Relaxed surfaces of Mg25Al2O28 (R-3m)

Miller indices refer to the conventional cell with roughly a = 5.9 Å, c = 50.7 Å. A slab's termination, or an adsorbate's site, needn't be the most stable one. Unless it was free, the lattice is the bulk crystal's, which may come from another functional.

A (10-17) slab (6 Al, 75 Mg and 84 O atoms), relaxed in r2SCAN with the first 55 atoms held:
165
Lattice="5.9251 0 0 -2.9626 20.7102 0 0 0 25.0188" pbc="T T F"
O 2.963 2.976 11.347
O 2.963 0.01 11.55
Mg -1.481 13.325 11.549
Mg 1.481 13.325 11.549
O 2.963 14.81 11.537
Mg -1.487 16.293 11.546
Mg 1.487 16.293 11.546
O 0 17.749 11.482
O 2.963 17.764 11.548
Mg -1.517 19.295 11.486
Mg 1.517 19.295 11.486
Mg 1.481 1.483 11.554
Mg 4.444 1.483 11.554
O 0 2.957 11.558
Mg 1.517 4.382 11.621
Mg 4.408 4.382 11.621
O 0 5.928 11.626
O 2.963 5.913 11.56
Mg 1.487 7.384 11.562
Mg 4.438 7.384 11.562
O 0 8.877 11.556
O 2.963 8.866 11.57
Mg -1.481 10.352 11.559
Mg 1.481 10.352 11.559
O 0 11.838 11.554
O 2.963 11.838 11.554
O 0 14.8 11.552
O 2.963 20.7 11.761
Al 0 0.033 13.63
Mg 2.963 0.103 13.63
Mg 0 2.967 13.647
O 1.342 4.599 13.637
O 4.583 4.599 13.637
O 1.427 7.357 13.643
O 4.498 7.357 13.643
O -1.481 13.322 13.647
O 1.481 13.322 13.647
Mg 0 14.808 13.642
Mg 2.963 14.806 13.644
O -1.476 16.299 13.638
O 1.476 16.299 13.638
Mg 0 17.794 13.623
Mg 2.963 17.771 13.632
O 1.342 1.334 13.657
O 4.583 1.334 13.657
Mg 2.963 5.83 13.665
Al 0 5.901 13.665
Mg 2.963 8.849 13.672
Mg 0 8.872 13.663
O 1.486 10.345 13.657
O 4.439 10.345 13.657
Mg 0 11.838 13.651
Mg 2.963 11.835 13.653
O -1.536 19.287 13.652
O 1.536 19.287 13.652
O -2.963 20.708 7.105
O 2.963 5.914 7.334
O 0 8.869 7.334
O 2.963 8.872 7.339
O 0 11.835 7.332
O 2.963 11.842 7.326
O 0 14.798 7.322
Mg 1.43 1.424 7.436
Mg 4.495 1.424 7.436
O 0 2.962 7.352
Mg 1.473 4.418 7.401
Mg 4.452 4.418 7.401
O 0 5.905 7.367
Mg 1.481 7.375 7.384
Mg 4.444 7.375 7.384
Mg 1.481 10.344 7.372
Mg 4.444 10.344 7.372
Mg -1.479 13.316 7.368
Mg 1.479 13.316 7.368
O 2.963 14.812 7.361
Mg -1.488 16.295 7.379
Mg 1.488 16.295 7.379
O 2.963 17.747 7.355
Mg -1.528 19.31 7.426
Mg 1.528 19.31 7.426
O 0 20.707 7.378
O 2.963 2.986 7.494
O 0 17.724 7.481
Mg 0 11.828 9.449
Mg 2.963 11.832 9.447
Mg 0 14.788 9.446
Mg 2.963 14.804 9.447
Al 0 17.774 9.434
Mg 2.963 17.845 9.449
Mg 2.963 0.028 9.46
O 1.613 1.628 9.461
O 4.312 1.628 9.461
Mg 0 2.869 9.477
Al 2.963 2.934 9.465
O 1.528 4.403 9.471
O 4.397 4.403 9.471
Mg 0 5.879 9.484
Mg 2.963 5.902 9.473
O 1.478 7.383 9.471
O 4.448 7.383 9.471
Mg 0 8.861 9.457
Mg 2.963 8.863 9.456
O 1.483 10.356 9.46
O 4.442 10.356 9.46
O -1.483 13.328 9.456
O 1.483 13.328 9.456
O -1.411 16.326 9.467
O 1.411 16.326 9.467
O -1.337 19.064 9.466
O 1.337 19.064 9.466
O 0 5.943 15.544
O 0 -0.001 15.662
O 2.963 0.008 15.725
Mg 1.506 1.543 15.666
Mg 4.42 1.543 15.666
O 0 2.975 15.735
Mg 1.481 4.441 15.747
Mg 4.444 4.441 15.747
Mg -1.464 10.358 15.739
Mg 1.464 10.358 15.739
O 2.963 11.851 15.739
O 0 14.805 15.744
O 2.963 14.808 15.745
Mg -1.481 16.299 15.748
Mg 1.481 16.299 15.748
O 0 17.773 15.726
O 2.963 17.764 15.74
Mg -1.475 19.263 15.741
Mg 1.475 19.263 15.741
O 2.963 5.926 15.759
Mg 1.445 7.328 15.821
Mg 4.48 7.328 15.821
O 0 8.881 15.754
O 2.963 8.915 15.771
O 0 11.836 15.759
Mg -1.484 13.33 15.752
Mg 1.484 13.33 15.752
O 2.963 2.938 15.857
Al 2.963 2.963 17.681
Al 2.963 8.894 17.674
Mg 2.963 0.028 17.801
Mg 0 0.075 17.787
O 1.552 1.532 17.843
O 4.373 1.532 17.843
Mg 0 3.12 17.849
O 1.664 7.631 17.846
O 4.261 7.631 17.846
O 1.57 10.318 17.847
O 4.355 10.318 17.847
Mg 0 11.828 17.826
Mg 2.963 11.859 17.824
Mg 0 14.813 17.833
Mg 2.963 14.82 17.833
Mg 0 17.785 17.824
Mg 2.963 17.792 17.823
O 1.658 4.24 17.858
O 4.267 4.24 17.858
Mg 2.963 5.891 17.899
Mg 0 8.741 17.867
O -1.477 13.312 17.877
O 1.477 13.312 17.877
O -1.479 16.292 17.871
O 1.479 16.292 17.871
O -1.488 19.267 17.853
O 1.488 19.267 17.853

A (1 0 -1 10) slab (6 Al, 75 Mg and 84 O atoms), relaxed in r2SCAN:
165
Lattice="5.9251 0 0 0 24.0441 0 0 0 25.1391" pbc="T T F"
O 4.442 15.536 6.997
Mg 1.507 3.573 7.275
O 2.896 2.323 7.375
Mg 3.095 14.245 7.402
Mg 5.78 14.248 7.406
O 0.06 2.366 7.548
Mg 4.438 1.086 7.636
O 1.474 13.041 7.559
Mg 1.489 0.917 7.72
O 4.427 12.798 7.693
O 0 23.585 7.902
O 2.976 23.596 7.948
Mg 2.972 11.434 8.017
Mg 0.003 11.494 7.986
O 4.523 10.019 8.2
O 1.425 10.078 8.195
Mg 1.486 22.152 8.213
Mg 4.451 22.18 8.207
O 0.004 20.718 8.43
O 2.969 20.721 8.423
Mg 2.932 8.506 8.495
O 1.263 7.415 8.636
Al 5.883 8.692 8.624
O 4.574 7.411 8.69
Mg 1.486 19.283 8.713
Mg 4.449 19.289 8.711
Mg 4.441 16.409 8.799
O 0.017 17.836 8.936
O 2.953 17.84 8.939
Mg 5.822 5.847 8.991
O 1.342 4.208 9.117
O 4.64 4.208 9.302
Mg 1.484 16.445 9.271
Al 5.895 2.88 9.397
Mg 3.057 2.988 9.373
O 0.032 14.875 9.381
O 2.919 14.886 9.357
O 1.417 1.475 9.749
O 4.524 1.487 9.722
Mg 1.476 13.438 9.707
Mg 4.446 13.411 9.742
O 0.009 11.967 9.993
O 2.95 11.988 10.045
Mg 0.002 23.999 9.993
Mg 2.973 24.019 9.992
O 1.487 22.561 10.259
O 4.45 22.563 10.261
O 5.918 9.06 10.404
Mg 1.447 10.478 10.355
Mg 4.464 10.474 10.357
O 2.947 9.052 10.529
Mg 0.007 21.09 10.511
Mg 2.967 21.094 10.509
Mg 1.472 7.596 10.791
Mg 4.421 7.6 10.806
O 1.489 19.632 10.775
O 4.447 19.639 10.771
O 0.004 6.163 11.04
Mg 2.993 18.167 11.009
Mg 5.906 18.166 11.011
Mg 1.516 4.719 11.185
Mg 4.423 4.722 11.226
O 2.956 6.163 11.24
O 1.484 16.698 11.282
O 4.453 16.697 11.303
O 0.032 3.248 11.482
O 2.966 3.266 11.514
Mg 2.981 15.288 11.516
Mg 5.915 15.27 11.518
Mg 1.495 1.811 11.78
Mg 4.453 1.814 11.791
O 1.548 13.766 11.76
O 4.387 13.769 11.756
O 2.973 0.354 12.036
O 0.004 0.344 12.057
Mg 0.002 12.285 12.073
Al 2.944 12.361 12.066
O 1.617 11.06 12.274
O 4.289 11.068 12.267
Mg 1.486 22.932 12.317
Mg 4.451 22.926 12.313
Mg 2.944 9.443 12.57
O 0.006 21.465 12.57
O 2.968 21.465 12.57
Mg 1.486 19.998 12.822
Mg 4.451 20.004 12.826
O 1.617 7.826 12.865
O 4.289 7.817 12.872
Al 2.944 6.525 13.073
Mg 0.002 6.601 13.066
O 0.004 18.542 13.082
O 2.973 18.532 13.103
Mg 4.453 17.072 13.349
O 1.548 5.12 13.379
O 4.387 5.117 13.383
Mg 1.495 17.075 13.359
Mg 2.981 3.598 13.623
Mg 5.915 3.616 13.621
O 2.966 15.62 13.625
O 0.032 15.638 13.657
O 4.453 2.189 13.836
O 1.484 2.188 13.857
O 2.956 12.723 13.899
Mg 4.423 14.164 13.913
Mg 1.516 14.167 13.954
Mg 2.993 0.719 14.13
Mg 5.906 0.72 14.128
O 0.004 12.723 14.099
Mg 1.472 11.29 14.348
Mg 4.421 11.286 14.333
O 1.489 23.298 14.364
O 4.447 23.291 14.368
O 2.947 9.834 14.61
Mg 0.007 21.84 14.628
Mg 2.967 21.836 14.63
O 5.918 9.826 14.735
Mg 1.447 8.408 14.784
Mg 4.464 8.412 14.782
O 1.487 20.369 14.88
O 4.45 20.367 14.878
O 0.009 6.919 15.147
O 2.95 6.898 15.094
Mg 0.002 18.931 15.146
Mg 2.973 18.911 15.147
Mg 1.476 5.448 15.432
Mg 4.446 5.475 15.397
O 1.417 17.411 15.39
O 4.524 17.399 15.417
Al 5.895 16.006 15.742
O 0.032 4.011 15.758
O 2.919 4 15.782
O 4.64 14.678 15.837
Mg 3.057 15.898 15.766
Mg 1.484 2.441 15.868
O 1.342 14.678 16.022
Mg 5.822 13.039 16.149
O 0.017 1.05 16.203
O 2.953 1.046 16.2
Mg 4.441 2.477 16.34
O 4.574 11.475 16.449
Mg 1.486 23.647 16.426
Mg 4.449 23.641 16.428
Al 5.883 10.194 16.515
O 1.263 11.471 16.503
Mg 2.932 10.38 16.644
O 0.004 22.212 16.709
O 2.969 22.209 16.716
O 1.425 8.808 16.944
O 4.523 8.867 16.939
Mg 1.486 20.779 16.926
Mg 4.451 20.75 16.932
Mg 2.972 7.452 17.122
Mg 0.003 7.392 17.153
O 0 19.345 17.237
O 2.976 19.334 17.191
O 4.427 6.087 17.446
Mg 1.489 17.969 17.419
Mg 4.438 17.8 17.503
O 1.474 5.845 17.58
O 0.06 16.52 17.591
Mg 3.095 4.641 17.737
Mg 5.78 4.638 17.733
O 2.896 16.563 17.764
Mg 1.507 15.313 17.864
O 4.442 3.35 18.142

A (10-14) slab (6 Al, 75 Mg and 84 O atoms), relaxed in r2SCAN with the first 66 atoms held:
165
Lattice="5.9251 0 0 0 18.231 0 0 0 28.5888" pbc="T T F"
O 0 3.338 11.58
O 2.963 3.338 11.58
Mg 0 12.454 11.58
Mg 1.481 4.786 11.916
Mg 4.444 4.786 11.916
O 1.342 14.045 11.945
O 4.583 14.045 11.945
O 2.963 6.235 12.246
O 0 6.221 12.258
Mg 2.963 15.237 12.254
Al 0 15.306 12.271
Mg 1.487 7.676 12.595
Mg 4.438 7.676 12.595
O 1.427 16.728 12.584
O 4.498 16.728 12.584
O 0 9.108 12.867
O 2.963 9.107 12.935
Mg 0 18.198 12.951
Mg 2.963 18.174 12.955
Mg 1.517 10.611 13.226
Mg 4.408 10.611 13.226
O 1.486 1.402 13.284
O 4.439 1.402 13.284
Mg 0 2.856 13.62
Mg 2.963 2.853 13.622
O 0 11.984 13.615
O 2.963 11.916 13.817
O 1.481 4.301 13.958
O 4.444 4.301 13.958
Mg 1.481 13.417 13.958
Mg 4.444 13.417 13.958
O 0 14.917 14.099
Mg 0 5.749 14.294
Mg 2.963 5.747 14.295
O 2.963 14.85 14.3
O 1.476 7.201 14.632
O 4.449 7.201 14.632
Mg 1.446 16.223 14.689
Mg 4.479 16.223 14.689
Mg 2.963 8.635 14.964
Mg 0 8.66 14.961
O 0 17.727 14.981
O 2.963 17.726 15.049
Mg 1.476 0.927 15.321
Mg 4.449 0.927 15.321
O 1.536 10.106 15.332
O 4.389 10.106 15.332
Al 2.963 11.528 15.645
O 0 2.368 15.67
O 2.963 2.381 15.658
Mg 0 11.597 15.662
Mg 1.481 3.816 16
Mg 4.444 3.816 16
O 1.621 12.788 15.971
O 4.304 12.788 15.971
O 0 5.264 16.336
O 2.963 5.264 16.336
Mg 2.963 14.38 16.336
Mg 1.481 6.712 16.673
Mg 4.444 6.712 16.673
O 1.621 15.971 16.701
O 4.304 15.971 16.701
O 2.963 8.147 17.014
O 0 8.161 17.003
Mg 0 17.162 17.01
Al 2.963 17.231 17.027
Mg 4.442 3.354 7.206
O 1.589 12.384 7.195
O 4.332 12.386 7.196
Mg 5.924 13.449 7.443
O 3.02 4.53 7.476
O 5.869 4.522 7.482
Al 2.96 13.415 7.625
Mg 1.479 5.767 7.772
Mg 4.446 5.925 7.875
O 1.536 14.924 7.86
O 4.393 14.926 7.862
O 0.008 7.268 8.171
O 2.957 7.263 8.211
Mg -0.001 16.257 8.237
Mg 2.965 16.291 8.234
Mg 1.492 8.657 8.535
Mg 4.433 8.684 8.542
O 1.475 17.727 8.532
O 4.451 17.743 8.527
Mg 0.031 0.884 8.905
Mg 2.93 0.886 8.906
O 4.441 2.343 8.944
O 2.961 10.034 8.901
O 0.001 9.996 9.007
Mg 1.499 11.496 9.043
Mg 4.424 11.503 9.048
O 1.484 2.314 9.236
Mg 0.066 3.853 9.425
Mg 2.898 3.859 9.425
O 2.962 13.019 9.415
O -0.001 12.949 9.555
O 1.482 5.278 9.887
O 4.442 5.271 9.906
Mg 1.504 14.291 9.926
Mg 4.421 14.292 9.927
Mg 0.005 6.717 10.197
Mg 2.957 6.738 10.205
O 0 15.825 10.345
O 2.963 15.83 10.269
O 1.411 8.19 10.61
O 4.516 8.192 10.607
Mg 1.489 17.224 10.568
Mg 4.437 17.23 10.564
O 2.977 0.457 10.938
O 5.909 0.471 10.927
Al 0.001 9.628 10.864
Mg 2.961 9.723 10.889
Mg 1.481 1.911 11.225
Mg 4.443 1.914 11.236
O 1.332 10.87 11.234
O 4.593 10.87 11.233
Mg 1.476 9.569 17.322
Mg 4.448 9.572 17.289
O 1.54 0.39 17.355
O 4.384 0.39 17.355
O 2.977 11.031 17.637
Mg 0.001 1.907 17.68
Mg 2.962 1.924 17.678
O 5.906 11.024 17.687
Mg 1.454 12.514 17.931
Mg 4.466 12.51 17.934
O 1.48 3.315 18.027
O 4.445 3.314 18.03
Mg 0.004 4.783 18.371
Mg 2.958 4.788 18.371
O 2.961 13.901 18.387
O 5.924 13.847 18.499
O 1.48 6.213 18.727
O 4.447 6.224 18.706
Mg 1.503 15.318 18.705
Mg 4.421 15.317 18.704
O 2.962 16.842 18.927
Mg 0.063 7.636 19.147
Mg 2.901 7.645 19.145
O 1.49 9.179 19.35
O 0 16.765 19.271
Mg 1.507 0.031 19.377
Mg 4.417 0.026 19.375
Mg 2.927 10.601 19.645
O 0 1.379 19.714
O 4.431 9.16 19.673
Mg 0.029 10.546 19.651
O 2.962 1.396 19.761
Mg 4.443 2.829 20.047
Mg 1.482 2.86 20.055
O 1.407 11.997 20.086
O 4.526 11.993 20.092
Al 5.921 13.324 20.237
O 0.003 4.204 20.426
O 2.958 4.211 20.42
Mg 2.963 13.458 20.433
Mg 4.443 5.573 20.713
Mg 1.481 5.74 20.812
O 1.325 14.536 20.76
O 4.596 14.541 20.757
O 3.018 6.961 21.122
O 5.867 6.965 21.119
Mg 0 15.869 21.092
Mg 4.439 8.136 21.384
